Relaxed surfaces of Y6Al2O (Fm-3m)

Miller indices refer to the conventional cell with roughly a = 9.5 Å. A slab's termination, or an adsorbate's site, needn't be the most stable one. Unless it was free, the lattice is the bulk crystal's, which may come from another functional.

A (100) slab (6 Al, 3 O and 18 Y atoms), relaxed in PBEsol with the first 9 atoms held:
27
Lattice="6.6841 0 0 0 6.6841 0 0 0 27.1442" pbc="T T F"
Y 1.691 1.691 12.376
Y 4.993 1.691 12.376
O 3.342 3.342 12.376
Y 1.691 4.993 12.376
Y 4.993 4.993 12.376
Al 3.342 0 14.74
Al 0 3.342 14.74
Y 3.342 3.342 14.711
Y 0 0 14.768
O 0 0 7.583
Y 2.03 1.216 7.554
Y 5.468 2.03 7.554
Y 1.216 4.654 7.554
Y 4.654 5.468 7.554
Y 0 0 9.983
Y 3.342 3.342 9.973
Al 3.342 0 10.113
Al 0 3.342 10.113
O 0 0 17.128
Y 1.667 1.666 17.162
Y 5.018 1.667 17.162
Y 1.666 5.017 17.162
Y 5.017 5.018 17.162
Al 3.342 0 19.165
Al 0 3.342 19.165
Y 0 0 19.464
Y 3.342 3.342 19.649

A (111) slab (12 Al, 6 O and 36 Y atoms), relaxed in PBEsol:
54
Lattice="6.6841 0 0 0 11.5772 0 0 0 31.6727" pbc="T T F"
O 0 11.541 7.99
Y 1.646 0.955 8.886
Y 5.039 0.955 8.886
Y 3.342 3.937 8.906
Y 1.722 6.719 8.945
Y 4.962 6.719 8.945
Y 0 9.628 8.913
Al 0 3.864 9.219
Al 3.342 9.641 9.261
Y 1.653 2.918 11.706
Y 5.031 2.918 11.706
Y 0 5.764 11.697
Al 3.342 5.795 11.672
Y 1.701 8.684 11.747
Y 4.983 8.684 11.747
Y 3.342 11.544 11.749
Al 0 11.563 11.723
O 0 3.864 13.099
O 3.342 9.645 13.131
Y 0 1.95 14.429
Y 1.65 4.819 14.44
Y 5.034 4.819 14.44
Al 3.342 1.933 14.476
Al 0 7.716 14.498
Y 3.342 7.738 14.476
Y 1.684 10.594 14.467
Y 5 10.594 14.467
Y 1.684 0.983 17.205
Y 5 0.983 17.205
Y 3.342 3.839 17.196
Al 0 3.862 17.175
Y 1.65 6.758 17.232
Y 5.034 6.758 17.232
Y 0 9.627 17.243
Al 3.342 9.644 17.197
O 3.342 1.932 18.541
O 0 7.713 18.574
Y 3.342 0.033 19.924
Y 1.701 2.893 19.926
Y 4.983 2.893 19.926
Al 0 0.014 19.95
Y 0 5.814 19.975
Al 3.342 5.782 20
Y 1.653 8.659 19.967
Y 5.031 8.659 19.967
Al 3.342 1.936 22.412
Al 0 7.713 22.454
Y 1.722 4.858 22.728
Y 4.962 4.858 22.728
Y 0 1.95 22.76
Y 3.342 7.64 22.767
Y 1.646 10.622 22.787
Y 5.039 10.622 22.787
O 0 0.036 23.683

A (110) slab (8 Al, 4 O and 24 Y atoms), relaxed in PBEsol:
36
Lattice="6.6841 0 0 0 9.4528 0 0 0 28.7081" pbc="T T F"
Y 0.932 0 7.986
Y 1.357 4.726 8.06
Y 3.396 2.352 9.297
O 3.229 4.726 9.266
Y 3.396 7.101 9.297
Al 0.281 2.391 9.664
Al 0.281 7.062 9.664
Y 5.204 4.726 10.646
Y 5.336 0 10.755
Y 1.87 0 11.243
Y 1.86 4.726 11.252
Al 3.421 2.374 12.557
Al 3.421 7.079 12.557
O 0.017 0 12.704
Y 6.66 2.369 12.825
Y 6.66 7.083 12.825
Y 4.778 0 14.054
Y 4.708 4.726 14.097
Y 1.366 0 14.611
Y 1.436 4.726 14.654
Y 3.318 2.357 15.883
Y 3.318 7.096 15.883
O 3.359 4.726 16.004
Al 0.079 2.353 16.151
Al 0.079 7.1 16.151
Y 5.202 0 17.456
Y 5.212 4.726 17.466
Y 1.994 4.726 17.953
Y 1.861 0 18.062
Al 3.623 2.336 19.044
Al 3.623 7.117 19.044
O 6.571 0 19.442
Y 0.053 2.375 19.411
Y 0.053 7.078 19.411
Y 4.699 0 20.649
Y 4.275 4.726 20.722

A (311) slab (8 Al, 4 O and 24 Y atoms), relaxed in PBEsol:
36
Lattice="6.6841 0 0 -3.3421 11.0844 0 0 0 25.3264" pbc="T T F"
Y 0 3.515 7.657
Y -1.59 8.406 7.758
Y 1.59 8.406 7.758
Al 3.342 2.965 8.064
O 0 10.005 8.326
Y 1.724 0.485 8.933
Y 4.96 0.485 8.933
Y 3.342 5.848 9.058
Al 0 6.132 9.3
Al 3.342 9.01 10.39
Y 0 9.073 10.539
Y 1.668 3.499 10.602
Y 5.016 3.499 10.602
O 3.342 5.039 11.25
Y 0 0.881 11.889
Al 3.342 0.966 11.861
Y -1.703 6.55 11.937
Y 1.703 6.55 11.937
Y 3.342 4.157 13.437
Y -1.703 9.573 13.389
Y 1.703 9.573 13.389
Al 0 4.072 13.465
O -3.342 11.083 14.076
Y 1.674 1.539 14.725
Y 5.01 1.539 14.725
Y 0 7.049 14.788
Al 3.342 7.113 14.937
Al 0 9.991 16.027
Y 3.342 10.275 16.268
Y 1.618 4.553 16.394
Y 5.066 4.553 16.394
O 0 6.118 17
Al 0 2.073 17.262
Y -1.59 7.716 17.569
Y 1.59 7.716 17.569
Y 3.342 1.523 17.669
